Relaxed structures: CsIF

Films of CsIF were cut with (001) or (101) faces. Each has the bulk's composition, and bare surfaces. Indices refer to the conventional cell of the ordered crystal (I4/mmm). The in-plane lattice was held at the bulk's, and all atoms relaxed.

The (001) surface of CsIF (I4/mmm), 10.5 Å film, relaxed in r2SCAN:
6
Lattice="4.3959 0 0 0 4.3959 0 0 0 20.723" pbc="T T F"
I 2.198 2.198 6.48
Cs 0 0 8.733
F 2.198 2.198 9.047
F 0 0 11.677
Cs 2.198 2.198 11.99
I 0 0 14.243

The (001) surface of CsIF (I4/mmm), 10.5 Å film, relaxed in PBEsol:
6
Lattice="4.3626 0 0 0 4.3626 0 0 0 20.723" pbc="T T F"
I 2.181 2.181 6.583
Cs 0 0 8.73
F 2.181 2.181 9.091
F 0 0 11.632
Cs 2.181 2.181 11.993
I 0 0 14.14

The (101) surface of CsIF (I4/mmm), 8.5 Å film, relaxed in r2SCAN:
12
Lattice="4.3959 0 0 -2.1979 10.9234 0 0 0 20.0469" pbc="T T F"
Cs 0 3.941 6.722
I 0 8.89 7.446
F 0 6.595 7.538
I 2.198 0.758 7.603
F 2.198 3.794 8.481
Cs 2.198 6.488 9.599
Cs 0 2.62 10.448
F 0 5.315 11.566
I 0 8.351 12.444
F 2.198 2.514 12.508
I 2.198 0.219 12.601
Cs 2.198 5.168 13.325

The (101) surface of CsIF (I4/mmm), 8.5 Å film, relaxed in PBEsol:
12
Lattice="4.3626 0 0 -2.1813 10.7033 0 0 0 20.0469" pbc="T T F"
Cs 0 3.831 6.746
F 0 6.448 7.529
I 0 8.753 7.487
I 2.181 0.818 7.727
F 2.181 3.685 8.479
Cs 2.181 6.384 9.541
Cs 0 2.541 10.506
F 0 5.24 11.568
I 0 8.107 12.32
F 2.181 2.477 12.518
I 2.181 0.173 12.56
Cs 2.181 5.094 13.301
